Relaxed surfaces of Ti2VAl (Cmcm)

Miller indices refer to the conventional cell with roughly a = 6.1 Å, b = 9.2 Å, c = 4.5 Å. A slab's termination, or an adsorbate's site, needn't be the most stable one. Unless it was free, the lattice is the bulk crystal's, which may come from another functional.

A (110) slab (6 Al, 12 Ti and 6 V atoms, net moment 9.3 μB), relaxed in r2SCAN:
24
Lattice="4.5287 0 0 0 5.5497 0 0 0 28.6216" pbc="T T F"
Ti 3.397 1.762 7.463
Al 3.397 4.532 7.494
Ti 1.132 3.325 8.402
V 1.132 0.616 8.555
V 3.397 2.746 9.903
Ti 3.397 0.033 9.956
Al 1.132 4.355 10.945
Ti 1.132 1.647 11.043
Al 3.397 1.182 12.547
Ti 3.397 3.902 12.459
Ti 1.132 5.531 13.547
V 1.132 2.802 13.623
V 3.397 4.902 14.998
Ti 3.397 2.173 15.075
Al 1.132 0.972 16.075
Ti 1.132 3.802 16.162
Ti 3.397 0.507 17.579
Al 3.397 3.349 17.677
Ti 1.132 2.121 18.666
V 1.132 4.958 18.719
V 3.397 1.538 20.066
Ti 3.397 4.379 20.219
Al 1.132 3.172 21.128
Ti 1.132 0.392 21.159

A (001) slab (6 Al, 12 Ti and 6 V atoms, net moment 10.7 μB), relaxed in r2SCAN:
24
Lattice="5.5497 0 0 -2.1543 5.1145 0 0 0 26.0218" pbc="T T F"
Al 4.335 0.806 7.296
Ti 1.579 0.676 7.446
Ti 3.385 3.397 7.446
V 0.605 3.283 7.472
Ti 0.017 1.762 9.578
V 2.742 1.864 9.579
Ti 1.778 4.415 9.578
Al -0.934 4.304 9.669
Ti 1.659 0.713 11.895
Al 4.374 0.78 11.864
V 0.654 3.25 11.876
Ti 3.382 3.309 11.895
Ti 0.013 1.806 14.127
V 2.741 1.864 14.146
Ti 1.736 4.401 14.127
Al -0.979 4.334 14.158
Ti 1.617 0.7 16.444
Al 4.329 0.81 16.353
V 0.654 3.25 16.443
Ti 3.378 3.352 16.444
Ti 0.01 1.718 18.576
V 2.79 1.832 18.55
Ti 1.817 4.438 18.576
Al -0.94 4.308 18.726

A (010) slab (6 Al, 12 Ti and 6 V atoms, net moment 14.5 μB), relaxed in r2SCAN:
24
Lattice="4.5287 0 0 0 6.139 0 0 0 26.779" pbc="T T F"
Al 1.132 0 7.298
V 1.132 3.07 7.678
Ti 3.397 1.494 7.814
Ti 3.397 4.645 7.814
Ti 1.132 1.5 9.759
Ti 1.132 4.639 9.759
V 3.397 3.07 9.959
Al 3.397 0 10.178
Al 1.132 3.07 11.98
V 1.132 0 12.15
Ti 3.397 1.56 12.403
Ti 3.397 4.579 12.403
Ti 1.132 1.56 14.376
Ti 1.132 4.579 14.376
V 3.397 0 14.629
Al 3.397 3.07 14.799
Al 1.132 0 16.601
V 1.132 3.07 16.82
Ti 3.397 1.5 17.02
Ti 3.397 4.639 17.02
Ti 1.132 1.494 18.965
Ti 1.132 4.645 18.965
V 3.397 3.07 19.101
Al 3.397 0 19.481

A (221) slab (10 Al, 20 Ti and 10 V atoms, net moment 20.5 μB), relaxed in r2SCAN:
40
Lattice="5.5497 0 0 2.1543 10.4017 0 0 0 23.8576" pbc="T T F"
Al 3.565 7.893 7.322
Ti 2.172 2.511 7.382
Ti 6.294 7.764 7.473
V 4.928 2.617 7.602
Al 6.551 4.976 7.636
Ti 3.768 5.144 7.592
Ti 2.209 10.287 7.639
V 5.009 10.29 7.685
V 4.948 6.539 9.545
Ti 2.223 6.583 9.506
Al 1.241 1.383 9.62
Ti 3.954 1.319 9.662
V 2.804 3.849 9.692
Ti 3.802 9.081 9.768
Ti 5.52 3.803 9.863
Al 6.527 9.016 9.869
Al 1.233 5.341 11.744
Ti 0.035 0.125 11.82
Ti 3.935 5.262 11.825
V 2.761 0.072 11.893
Ti 1.615 2.625 12.033
V 2.788 7.815 11.965
Ti 5.514 7.761 12.037
Al 4.316 2.546 12.113
Ti 5.579 4.083 13.994
Al 6.727 9.272 13.988
Ti 3.902 9.208 14.089
V 2.745 4.038 14.166
Al 4.309 6.504 14.238
Ti 1.596 6.568 14.195
V 0.602 1.348 14.312
Ti 3.327 1.304 14.351
Al 4.549 2.911 16.221
V 2.695 7.999 16.173
Ti 5.495 8.002 16.218
Ti 1.782 2.743 16.266
V 6.171 5.269 16.256
Ti 4.806 0.123 16.384
Ti 3.377 5.376 16.476
Al 4.139 10.395 16.536

A (041) slab (10 Al, 20 Ti and 10 V atoms, net moment 14.9 μB), relaxed in r2SCAN:
40
Lattice="6.139 0 0 -3.0695 10.1693 0 0 0 23.772" pbc="T T F"
V 0 0.497 7.434
Al 3.07 0.454 7.48
Ti -1.606 5.494 7.528
Ti 1.606 5.494 7.528
Al 3.07 7.826 7.99
Ti 1.571 2.652 8.155
Ti 4.568 2.652 8.155
V 0 7.716 8.213
V 0 4.539 9.437
Ti -1.583 9.632 9.445
Ti 1.583 9.632 9.445
Al 3.07 4.418 9.592
Al 0 1.688 10.097
Ti -1.574 6.679 10.127
Ti 1.574 6.679 10.127
V 3.07 1.627 10.25
V 0 8.589 11.46
Ti 1.484 3.485 11.564
Ti 4.655 3.485 11.564
Al 3.07 8.467 11.605
Ti 1.484 0.548 12.208
Ti 4.655 0.548 12.208
Al 0 5.736 12.167
V 3.07 5.614 12.312
V 3.07 2.407 13.522
Ti -1.495 7.524 13.646
Ti 1.495 7.524 13.646
Al 0 2.346 13.675
Al 0 9.785 14.18
Ti 1.487 4.571 14.327
Ti 4.652 4.571 14.327
V 3.07 9.663 14.335
Ti 1.571 1.381 15.617
Ti 4.568 1.381 15.617
V 3.07 6.487 15.559
Al 0 6.377 15.782
Ti -1.463 8.709 16.244
Ti 1.463 8.709 16.244
V 0 3.536 16.338
Al 3.07 3.579 16.292

A (021) slab (8 Al, 16 Ti and 8 V atoms, net moment 12 μB), relaxed in r2SCAN with the first 13 atoms held:
32
Lattice="6.139 0 0 -3.0695 6.472 0 0 0 26.3257" pbc="T T F"
V 3.07 1.696 10.691
V 0 4.776 10.843
Al 3.07 4.668 10.949
Ti 1.507 0.089 12.265
Ti 4.632 0.089 12.265
Ti 1.507 3.08 12.505
Ti 4.632 3.08 12.505
Al 0 4.973 13.821
V 3.07 4.865 13.926
V 3.07 1.473 14.079
Al 0 1.365 14.184
Ti -1.507 3.258 15.5
Ti 1.507 3.258 15.5
Al 3.07 4.964 7.494
V 0 5.105 7.545
V 0 1.51 7.675
Al 3.07 1.583 7.717
Ti -1.489 3.37 9.034
Ti 1.489 3.37 9.034
Ti -1.555 6.394 9.233
Ti 1.555 6.394 9.233
Al 0 1.772 10.609
Ti -1.493 6.265 15.767
Ti 1.493 6.265 15.767
Al 3.07 1.701 17.098
V 0 1.577 17.184
V 3.07 4.633 17.298
Al 0 4.518 17.382
Ti -1.503 6.416 18.69
Ti 1.503 6.416 18.69
Ti 1.563 3.004 18.922
Ti 4.576 3.004 18.922

A (111) slab (8 Al, 16 Ti and 8 V atoms, net moment 15.8 μB), relaxed in r2SCAN:
32
Lattice="5.5497 0 0 2.1543 6.8314 0 0 0 27.5715" pbc="T T F"
Ti 4.527 4.025 7.51
V 1.647 4.078 7.636
Al 3.239 6.234 8.388
Ti 6.007 6.382 8.387
Al 3.357 2.173 9.041
Ti 6.101 2.06 9.102
V 4.989 4.44 9.973
Ti 2.139 4.386 10.086
Ti 2.194 0.237 10.734
V 4.906 0.195 10.761
Ti 3.805 2.545 11.74
Al 0.96 2.475 11.774
Al 3.369 5.173 12.41
Ti 6.079 5.116 12.467
V 2.795 0.627 13.408
Ti 5.535 0.577 13.446
Ti 2.169 3.252 14.125
V 4.909 3.203 14.163
Ti 3.779 5.544 15.104
Al 6.49 5.488 15.162
Ti 3.899 1.285 15.831
Al 1.195 1.354 15.797
V 2.798 3.634 16.811
Ti 5.51 3.592 16.838
Ti 2.169 6.275 17.486
V 4.869 6.221 17.599
Al 4.347 1.656 18.531
Ti 1.603 1.77 18.47
Ti 3.852 4.279 19.184
Al 6.619 4.427 19.183
V 2.661 6.582 19.935
Ti 5.331 6.635 20.061

A (100) slab (8 Al, 16 Ti and 8 V atoms, net moment 12.9 μB), relaxed in r2SCAN with the first 16 atoms held:
32
Lattice="4.5287 0 0 0 9.2472 0 0 0 25.4712" pbc="T T F"
Ti 3.397 3.639 10.42
Ti 1.132 5.608 10.42
Ti 1.132 0.984 10.475
Ti 3.397 8.263 10.475
Al 3.397 1.416 11.982
V 1.132 3.359 11.982
V 3.397 5.888 11.982
Al 1.132 7.831 11.982
Ti 1.132 0.984 13.489
Ti 3.397 3.639 13.545
Ti 1.132 5.608 13.545
Ti 3.397 8.263 13.489
V 3.397 1.265 15.052
Al 1.132 3.208 15.052
Al 3.397 6.039 15.052
V 1.132 7.983 15.052
Ti 1.132 1.002 7.448
Ti 3.397 8.245 7.448
Ti 3.397 3.633 7.469
Ti 1.132 5.615 7.469
V 3.397 1.289 8.925
V 1.132 7.958 8.925
Al 1.132 3.211 8.958
Al 3.397 6.036 8.958
Ti 1.132 1.016 16.624
Ti 3.397 3.63 16.596
Ti 1.132 5.618 16.596
Ti 3.397 8.231 16.624
Al 3.397 1.321 18.045
Al 1.132 7.926 18.045
V 1.132 3.338 18.061
V 3.397 5.909 18.061
